Relaxed surfaces of MgZn2Se3 (Cmc21)

Miller indices refer to the conventional cell with roughly a = 12.2 Å, b = 7.0 Å, c = 6.6 Å. A slab's termination, or an adsorbate's site, needn't be the most stable one. Unless it was free, the lattice is the bulk crystal's, which may come from another functional.

A (100) slab (4 Mg, 12 Se and 8 Zn atoms), relaxed in r2SCAN+rVV10:
24
Lattice="6.6261 0 0 0 7.0309 0 0 0 24.6125" pbc="T T F"
Se 0.86 2.289 7.018
Se 4.173 4.742 7.018
Zn 3.07 2.767 7.695
Zn 6.383 4.264 7.695
Mg 0.086 1.188 9.174
Mg 3.399 5.843 9.174
Se 4.131 1.274 9.279
Se 0.818 5.757 9.279
Se 0.914 2.368 11.326
Se 4.227 4.663 11.326
Zn 3.374 2.363 11.356
Zn 0.061 4.668 11.356
Se 4.227 1.148 13.286
Zn 0.061 1.153 13.256
Se 0.914 5.883 13.286
Zn 3.374 5.878 13.256
Se 0.818 2.242 15.334
Se 4.131 4.789 15.334
Mg 3.399 2.328 15.439
Mg 0.086 4.703 15.439
Zn 6.383 0.748 16.918
Zn 3.07 6.283 16.918
Se 4.173 1.226 17.594
Se 0.86 5.805 17.594

A (110) slab (4 Mg, 12 Se and 8 Zn atoms), relaxed in r2SCAN+rVV10 with the first 8 atoms held:
24
Lattice="6.6261 0 0 0 7.0296 0 0 0 24.6123" pbc="T T F"
Mg 0.008 0.598 11.313
Se 0.861 3.014 11.292
Zn 3.312 2.957 11.292
Se 4.071 0.627 11.364
Se 4.174 4.144 13.249
Zn 6.625 4.115 13.298
Zn 3.312 6.43 13.345
Se 0.861 6.402 13.395
Se 4.117 0.545 7.03
Se 0.81 2.995 7.163
Zn 6.336 0.972 7.707
Zn 3.057 2.526 7.74
Zn 0.03 4.041 9.203
Se 0.76 6.409 9.191
Mg 3.343 6.453 9.181
Se 4.178 4.023 9.263
Se 0.76 2.898 15.281
Zn 0.051 0.534 15.418
Se 4.192 0.497 15.352
Mg 3.341 2.929 15.395
Zn 3.036 6.074 16.901
Mg 6.361 4.492 16.978
Se 0.837 6.669 17.522
Se 3.991 4.033 17.592

A (010) slab (6 Mg, 18 Se and 12 Zn atoms), relaxed in r2SCAN+rVV10:
36
Lattice="6.6261 0 0 0 12.1748 0 0 0 22.6068" pbc="T T F"
Se 4.137 2.104 6.963
Se 4.137 10.071 6.963
Se 3.984 6.087 7.063
Zn 6.298 2.042 7.792
Mg 6.348 6.087 7.756
Zn 6.298 10.133 7.792
Mg 3.434 0 8.218
Se 0.826 0 8.34
Zn 3.462 4.04 8.251
Zn 3.462 8.135 8.251
Se 0.938 3.975 8.446
Se 0.938 8.2 8.446
Se 4.256 3.983 10.615
Se 4.256 8.191 10.615
Se 4.151 0 10.73
Mg 0.097 0 10.827
Zn 0.088 4.035 10.773
Zn 0.088 8.14 10.773
Zn 3.401 2.052 11.833
Mg 3.41 6.087 11.78
Zn 3.401 10.123 11.833
Se 0.838 6.087 11.877
Se 0.943 2.104 11.991
Se 0.943 10.071 11.991
Se 4.251 2.113 14.161
Se 4.251 10.062 14.161
Se 4.14 6.087 14.267
Zn 0.149 2.048 14.356
Mg 0.121 6.087 14.389
Zn 0.149 10.127 14.356
Zn 2.985 4.046 14.815
Zn 2.985 8.129 14.815
Mg 3.034 0 14.851
Se 0.671 0 15.543
Se 0.824 3.984 15.644
Se 0.824 8.191 15.644

A (310) slab (6 Mg, 18 Se and 12 Zn atoms), relaxed in r2SCAN+rVV10:
36
Lattice="6.6261 0 0 0 12.1771 0 0 0 22.6063" pbc="T T F"
Se 0.675 5.011 6.955
Se 0.816 9.211 6.957
Se 0.825 1.016 7.082
Mg 3.006 5.026 7.719
Zn 3.025 0.982 7.831
Zn 2.978 9.196 7.788
Zn 0.152 3.037 8.247
Mg 0.101 7.128 8.244
Zn 0.156 11.161 8.224
Se 4.248 11.157 8.336
Se 4.257 2.952 8.447
Se 4.13 7.182 8.447
Se 0.947 3.129 10.611
Se 0.857 11.087 10.616
Se 0.927 7.103 10.729
Zn 3.404 3.063 10.771
Zn 3.389 7.1 10.817
Mg 3.426 11.138 10.795
Mg 0.113 1.039 11.811
Zn 0.075 5.077 11.789
Zn 0.091 9.114 11.835
Se 4.24 5.074 11.877
Se 4.17 1.09 11.99
Se 4.26 9.048 11.995
Se 0.817 4.995 14.159
Se 0.944 9.225 14.16
Se 0.935 1.02 14.27
Zn 3.469 1.016 14.383
Mg 3.414 5.049 14.362
Zn 3.466 9.14 14.36
Zn 6.291 2.981 14.819
Zn 6.338 11.195 14.775
Mg 6.32 7.151 14.887
Se 4.138 11.161 15.524
Se 4.129 2.966 15.65
Se 3.988 7.166 15.651
